Relaxed structures: Cu2ZnI4

In Cu2ZnI4, one Zn atom in 4 was replaced by Ga, Cd or Hg. All runs used one cell of 28 atoms, in which the atoms and the lattice relaxed.

Cu2ZnI4 (P-42m), relaxed in PBEsol:
{"group": "P-42m", "cell": {"a": 5.957, "c": 5.856}, "sites": [["Cu", "2e", 0, 0.5, 0], ["I", "4n", 0.2412, 0.2412, 0.2529], ["Zn", "1b", 0.5, 0.5, 0.5]]}

Ga substituting for Zn in Cu2ZnI4 (P-42m), 1 in 4, spin-polarized, relaxed in HSE06:
{"group": "I-42m", "cell": {"a": 12.304, "c": 12.09}, "sites": [["Cu", "16j", 0.0007, 0.2517, 0.7525], ["Ga", "2b", 0, 0, 0.5], ["I", "8i", 0.1255, 0.1255, 0.1243], ["I", "8i", 0.1342, 0.1342, 0.6316], ["I", "16j", 0.1243, 0.3732, 0.3767], ["Zn", "2a", 0, 0, 0], ["Zn", "4c", 0, 0.5, 0]]}

Ga substituting for Zn in Cu2ZnI4 (P-42m), 1 in 4, spin-polarized, relaxed in PBEsol:
{"group": "I-42m", "cell": {"a": 11.943, "c": 11.854}, "sites": [["Cu", "16j", 0.0008, 0.2514, 0.752], ["Ga", "2b", 0, 0, 0.5], ["I", "8i", 0.1284, 0.1284, 0.1247], ["I", "8i", 0.1383, 0.1383, 0.6317], ["I", "16j", 0.1272, 0.3703, 0.3767], ["Zn", "2a", 0, 0, 0], ["Zn", "4c", 0, 0.5, 0]]}

Ga substituting for Zn in Cu2ZnI4 (P-42m), 1 in 4, spin-polarized, relaxed in r2SCAN:
{"group": "I-42m", "cell": {"a": 12.149, "c": 12.026}, "sites": [["Cu", "16j", 0.0011, 0.2516, 0.7524], ["Ga", "2b", 0, 0, 0.5], ["I", "8i", 0.1265, 0.1265, 0.1249], ["I", "8i", 0.1361, 0.1361, 0.6327], ["I", "16j", 0.1252, 0.372, 0.3764], ["Zn", "2a", 0, 0, 0], ["Zn", "4c", 0, 0.5, 0]]}

Cd substituting for Zn in Cu2ZnI4 (P-42m), 1 in 4, relaxed in HSE06:
{"group": "I-42m", "cell": {"a": 12.309, "c": 12.077}, "sites": [["Cd", "2b", 0, 0, 0.5], ["Cu", "16j", 0.0004, 0.2519, 0.7526], ["I", "8i", 0.1254, 0.1254, 0.1243], ["I", "8i", 0.1336, 0.1336, 0.6309], ["I", "16j", 0.1244, 0.3733, 0.3768], ["Zn", "2a", 0, 0, 0], ["Zn", "4c", 0, 0.5, 0]]}

Cd substituting for Zn in Cu2ZnI4 (P-42m), 1 in 4, relaxed in PBEsol:
{"group": "I-42m", "cell": {"a": 11.95, "c": 11.835}, "sites": [["Cd", "2b", 0, 0, 0.5], ["Cu", "16j", 0.0002, 0.2519, 0.7523], ["I", "8i", 0.1283, 0.1283, 0.1246], ["I", "8i", 0.137, 0.137, 0.6306], ["I", "16j", 0.1273, 0.3703, 0.3769], ["Zn", "2a", 0, 0, 0], ["Zn", "4c", 0, 0.5, 0]]}

Cd substituting for Zn in Cu2ZnI4 (P-42m), 1 in 4, relaxed in r2SCAN:
{"group": "I-42m", "cell": {"a": 12.156, "c": 12.003}, "sites": [["Cd", "2b", 0, 0, 0.5], ["Cu", "16j", 0.0002, 0.2521, 0.7526], ["I", "8i", 0.1265, 0.1265, 0.1248], ["I", "8i", 0.1352, 0.1352, 0.6317], ["I", "16j", 0.1255, 0.3721, 0.3765], ["Zn", "2a", 0, 0, 0], ["Zn", "4c", 0, 0.5, 0]]}

Hg substituting for Zn in Cu2ZnI4 (P-42m), 1 in 4, relaxed in HSE06:
{"group": "I-42m", "cell": {"a": 12.304, "c": 12.093}, "sites": [["Cu", "16j", 0.001, 0.2519, 0.7529], ["Hg", "2b", 0, 0, 0.5], ["I", "8i", 0.1254, 0.1254, 0.1244], ["I", "8i", 0.1343, 0.1343, 0.6317], ["I", "16j", 0.1241, 0.373, 0.3768], ["Zn", "2a", 0, 0, 0], ["Zn", "4c", 0, 0.5, 0]]}

Hg substituting for Zn in Cu2ZnI4 (P-42m), 1 in 4, relaxed in PBEsol:
{"group": "I-42m", "cell": {"a": 11.942, "c": 11.87}, "sites": [["Cu", "16j", 0.0012, 0.2519, 0.7528], ["Hg", "2b", 0, 0, 0.5], ["I", "8i", 0.1282, 0.1282, 0.1248], ["I", "8i", 0.1381, 0.1381, 0.632], ["I", "16j", 0.1267, 0.3699, 0.3769], ["Zn", "2a", 0, 0, 0], ["Zn", "4c", 0, 0.5, 0]]}

Hg substituting for Zn in Cu2ZnI4 (P-42m), 1 in 4, relaxed in r2SCAN:
{"group": "I-42m", "cell": {"a": 12.148, "c": 12.034}, "sites": [["Cu", "16j", 0.0014, 0.252, 0.753], ["Hg", "2b", 0, 0, 0.5], ["I", "8i", 0.1264, 0.1264, 0.125], ["I", "8i", 0.1364, 0.1364, 0.6331], ["I", "16j", 0.1249, 0.3716, 0.3765], ["Zn", "2a", 0, 0, 0], ["Zn", "4c", 0, 0.5, 0]]}
